Relaxed structures: Fm-3m Cu(100) on P41212 TeO2(101)

13 cells of Cu(100) on 2 of TeO2(101), with [05-1] along [10-1]; the film is strained by +5.0% and −1.4% in the plane and −2.1% along its normal. The learned potential PET-MAD placed the film on the substrate, for up to three pairs of terminations. DFT then relaxed up to 6 Å on each side of the interface, with the rest of the substrate held and the rest of the film rigid, and the same atoms of each slab alone.

The interface (Cu91O80Te40), relaxed in r2SCAN+rVV10:
211
Lattice="0 8.9761 0 -9.5518 0 0 0 0 44.8" pbc="T T F"
O -5.684 0.232 6.799
O -0.908 0.232 6.799
Te -4.819 7.467 6.9
Te -0.043 7.467 6.9
O -8.831 5.413 7.042
O -4.055 5.413 7.042
O -5.524 2.971 7.3
O -0.748 2.971 7.3
Te -6.876 1.696 7.629
Te -2.1 1.696 7.629
O -6.179 6.709 7.979
O -1.404 6.709 7.979
O -8.517 8.15 8.388
O -3.741 8.15 8.388
Te -9.382 4.393 8.524
Te -4.606 4.393 8.524
O -7.988 3.124 8.78
O -3.212 3.124 8.78
O -6.44 1.051 9.367
O -1.664 1.051 9.367
O -7.931 5.573 9.671
O -3.155 5.573 9.671
Te -7.28 7.318 9.662
Te -2.504 7.318 9.662
Te -4.866 1.395 10.811
Te -0.091 1.395 10.811
O -5.422 3.183 11.023
O -0.646 3.183 11.023
O -8.893 7.744 10.972
O -4.117 7.744 10.972
O -5.924 5.796 11.53
O -1.148 5.796 11.53
Te -7.055 4.29 11.832
Te -2.279 4.29 11.832
O -6.008 0.507 12.035
O -1.233 0.507 12.035
O -8.396 1.86 12.455
O -3.62 1.86 12.455
Te -9.443 7.053 12.658
Te -4.667 7.053 12.658
O -8.319 5.567 12.945
O -3.543 5.567 12.945
O -6.507 3.693 13.534
O -1.731 3.693 13.534
O -7.82 8.14 13.469
O -3.044 8.14 13.469
Te -7.273 0.957 13.669
Te -2.497 0.957 13.669
Te -4.885 3.952 14.865
Te -0.109 3.952 14.865
O -8.895 1.215 15
O -4.119 1.215 15
O -5.432 5.744 15.065
O -0.656 5.744 15.065
O -5.931 8.317 15.589
O -1.155 8.317 15.589
Te -7.055 6.831 15.876
Te -2.279 6.831 15.876
O -6.008 3.049 16.079
O -1.233 3.049 16.079
O -8.396 4.401 16.499
O -3.62 4.401 16.499
Te -9.443 0.618 16.702
Te -4.667 0.618 16.702
O -8.319 8.109 16.989
O -3.543 8.109 16.989
O -7.82 1.705 17.512
O -3.044 1.705 17.512
O -6.507 6.234 17.578
O -1.731 6.234 17.578
Te -7.273 3.498 17.713
Te -2.497 3.498 17.713
Te -4.885 6.493 18.909
Te -0.109 6.493 18.909
O -8.895 3.756 19.044
O -4.119 3.756 19.044
O -5.432 8.285 19.109
O -0.656 8.285 19.109
O -5.931 1.882 19.632
O -1.155 1.882 19.632
Te -7.055 0.396 19.919
Te -2.279 0.396 19.919
O -6.008 5.59 20.123
O -1.233 5.59 20.123
O -8.396 6.942 20.542
O -3.62 6.942 20.542
Te -9.414 3.172 20.763
Te -4.687 3.176 20.755
O -8.307 1.685 21.056
O -3.55 1.683 21.074
O -7.792 4.263 21.553
O -3.065 4.275 21.6
O -6.519 8.721 21.594
O -1.774 8.717 21.618
Te -7.228 6.061 21.747
Te -2.485 6.056 21.775
Te -4.788 0.175 22.861
O -5.567 1.903 22.946
Te -0.171 8.973 22.956
O -0.857 1.81 23.149
O -8.659 6.279 23.256
O -3.938 6.41 23.332
O -5.753 4.418 23.734
O -0.955 4.42 23.833
Te -6.994 3.002 24.038
Te -2.189 2.963 24.089
O -1.134 7.95 24.142
O -5.931 8.283 24.178
O -3.491 0.779 24.263
O -8.414 0.699 24.512
Te -9.367 5.73 24.927
Te -4.774 5.792 24.922
O -8.071 4.351 25.394
O -3.534 4.524 25.543
O -6.284 2.201 25.59
Te -7.13 8.898 25.645
O -1.61 2.382 25.775
O -7.923 7.119 25.81
Te -2.64 0.096 26
O -3.696 7.329 26.156
Cu -5.803 2.534 27.545
Cu -7.961 3.924 27.507
Cu -1.872 3.137 27.606
Cu -4.092 4.418 27.563
Cu -6.296 5.858 27.718
Cu -2.614 6.564 27.717
Cu -4.943 8 27.744
Cu -9.242 1.703 27.779
Cu -0.504 5.257 27.769
Cu -8.515 7.233 27.784
Cu -3.655 1.235 27.87
Cu -1.039 8.588 27.87
Cu -7.118 0.396 28.027
Cu -1.621 1.452 29.44
Cu -7.492 2.25 29.45
Cu -0.122 3.493 29.41
Cu -5.964 4.165 29.368
Cu -2.318 4.827 29.405
Cu -8.159 5.492 29.445
Cu -4.479 6.189 29.404
Cu -5.29 0.775 29.527
Cu -3.825 2.892 29.475
Cu -0.834 6.89 29.508
Cu -6.664 7.551 29.505
Cu -3.041 8.325 29.46
Cu -8.934 0.026 29.554
Cu -7.1 0.4 31.187
Cu -3.43 1.092 31.178
Cu -9.314 1.79 31.197
Cu -5.643 2.494 31.206
Cu -1.953 3.154 31.19
Cu -7.828 3.852 31.219
Cu -4.15 4.545 31.218
Cu -0.474 5.185 31.208
Cu -6.329 5.861 31.201
Cu -2.677 6.575 31.174
Cu -8.539 7.247 31.191
Cu -4.863 7.956 31.179
Cu -1.226 8.677 31.197
Cu -8.928 0.038 32.926
Cu -5.254 0.728 32.926
Cu -1.58 1.419 32.926
Cu -7.458 2.109 32.926
Cu -3.785 2.8 32.926
Cu -0.111 3.49 32.926
Cu -5.989 4.18 32.926
Cu -2.315 4.871 32.926
Cu -8.193 5.561 32.926
Cu -4.519 6.252 32.926
Cu -0.846 6.942 32.926
Cu -6.724 7.633 32.926
Cu -3.05 8.323 32.926
Cu -7.091 0.383 34.641
Cu -3.417 1.074 34.641
Cu -9.295 1.764 34.641
Cu -5.621 2.455 34.641
Cu -1.947 3.145 34.641
Cu -7.825 3.836 34.641
Cu -4.152 4.526 34.641
Cu -0.478 5.217 34.641
Cu -6.356 5.907 34.641
Cu -2.682 6.598 34.641
Cu -8.56 7.288 34.641
Cu -4.886 7.979 34.641
Cu -1.213 8.669 34.641
Cu -8.931 0.037 36.385
Cu -5.257 0.728 36.385
Cu -1.584 1.418 36.385
Cu -7.462 2.108 36.385
Cu -3.788 2.799 36.385
Cu -0.114 3.49 36.385
Cu -5.992 4.18 36.385
Cu -2.318 4.87 36.385
Cu -8.197 5.561 36.385
Cu -4.523 6.251 36.385
Cu -0.849 6.942 36.385
Cu -6.727 7.632 36.385
Cu -3.053 8.323 36.385
Cu -7.094 0.382 38.065
Cu -3.421 1.072 38.065
Cu -9.299 1.763 38.065
Cu -5.625 2.453 38.065
Cu -1.951 3.144 38.065
Cu -7.829 3.834 38.065
Cu -4.155 4.525 38.065
Cu -0.481 5.215 38.065
Cu -6.359 5.906 38.065
Cu -2.686 6.596 38.065
Cu -8.564 7.286 38.065
Cu -4.89 7.977 38.065
Cu -1.216 8.667 38.065

The strained slab of Fm-3m Cu(100) alone (Cu91), relaxed in r2SCAN+rVV10:
91
Lattice="0 8.9761 0 -9.5518 0 0 0 0 24" pbc="T T F"
Cu -7.086 0.414 6.831
Cu -3.411 1.103 6.831
Cu -9.29 1.795 6.831
Cu -5.615 2.484 6.831
Cu -1.94 3.174 6.831
Cu -7.819 3.865 6.83
Cu -4.144 4.555 6.831
Cu -0.473 5.246 6.831
Cu -6.35 5.937 6.83
Cu -2.676 6.628 6.831
Cu -8.555 7.318 6.831
Cu -4.881 8.009 6.831
Cu -1.208 8.7 6.831
Cu -8.922 0.068 8.521
Cu -5.248 0.758 8.521
Cu -1.574 1.449 8.523
Cu -7.452 2.14 8.521
Cu -3.778 2.83 8.521
Cu -0.104 3.521 8.521
Cu -5.982 4.211 8.52
Cu -2.309 4.901 8.521
Cu -8.187 5.591 8.52
Cu -4.513 6.282 8.52
Cu -0.839 6.973 8.521
Cu -6.718 7.663 8.52
Cu -3.044 8.353 8.521
Cu -7.084 0.413 10.259
Cu -3.411 1.104 10.26
Cu -9.288 1.794 10.26
Cu -5.615 2.485 10.26
Cu -1.941 3.176 10.26
Cu -7.819 3.866 10.26
Cu -4.145 4.556 10.259
Cu -0.471 5.247 10.26
Cu -6.349 5.937 10.259
Cu -2.676 6.627 10.26
Cu -8.553 7.318 10.26
Cu -4.88 8.008 10.26
Cu -1.206 8.698 10.26
Cu -8.921 0.068 12
Cu -5.247 0.759 12
Cu -1.573 1.449 12
Cu -7.451 2.14 12
Cu -3.777 2.83 12
Cu -0.103 3.521 12
Cu -5.981 4.211 12
Cu -2.308 4.902 12
Cu -8.186 5.592 12
Cu -4.512 6.282 12
Cu -0.838 6.973 12
Cu -6.716 7.663 12
Cu -3.042 8.354 12
Cu -7.083 0.414 13.715
Cu -3.409 1.104 13.715
Cu -9.287 1.795 13.715
Cu -5.614 2.485 13.715
Cu -1.94 3.176 13.715
Cu -7.818 3.866 13.715
Cu -4.144 4.557 13.715
Cu -0.47 5.247 13.715
Cu -6.348 5.938 13.715
Cu -2.675 6.628 13.715
Cu -8.553 7.319 13.715
Cu -4.879 8.009 13.715
Cu -1.205 8.7 13.715
Cu -8.924 0.068 15.459
Cu -5.25 0.758 15.459
Cu -1.576 1.449 15.459
Cu -7.454 2.139 15.459
Cu -3.78 2.83 15.459
Cu -0.107 3.52 15.459
Cu -5.985 4.21 15.459
Cu -2.311 4.901 15.459
Cu -8.189 5.591 15.459
Cu -4.515 6.282 15.459
Cu -0.842 6.972 15.459
Cu -6.72 7.663 15.459
Cu -3.046 8.353 15.459
Cu -7.087 0.412 17.139
Cu -3.413 1.103 17.139
Cu -9.291 1.793 17.139
Cu -5.617 2.484 17.139
Cu -1.943 3.174 17.139
Cu -7.822 3.865 17.139
Cu -4.148 4.555 17.139
Cu -0.474 5.246 17.139
Cu -6.352 5.936 17.139
Cu -2.678 6.627 17.139
Cu -8.556 7.317 17.139
Cu -4.883 8.008 17.139
Cu -1.209 8.698 17.139
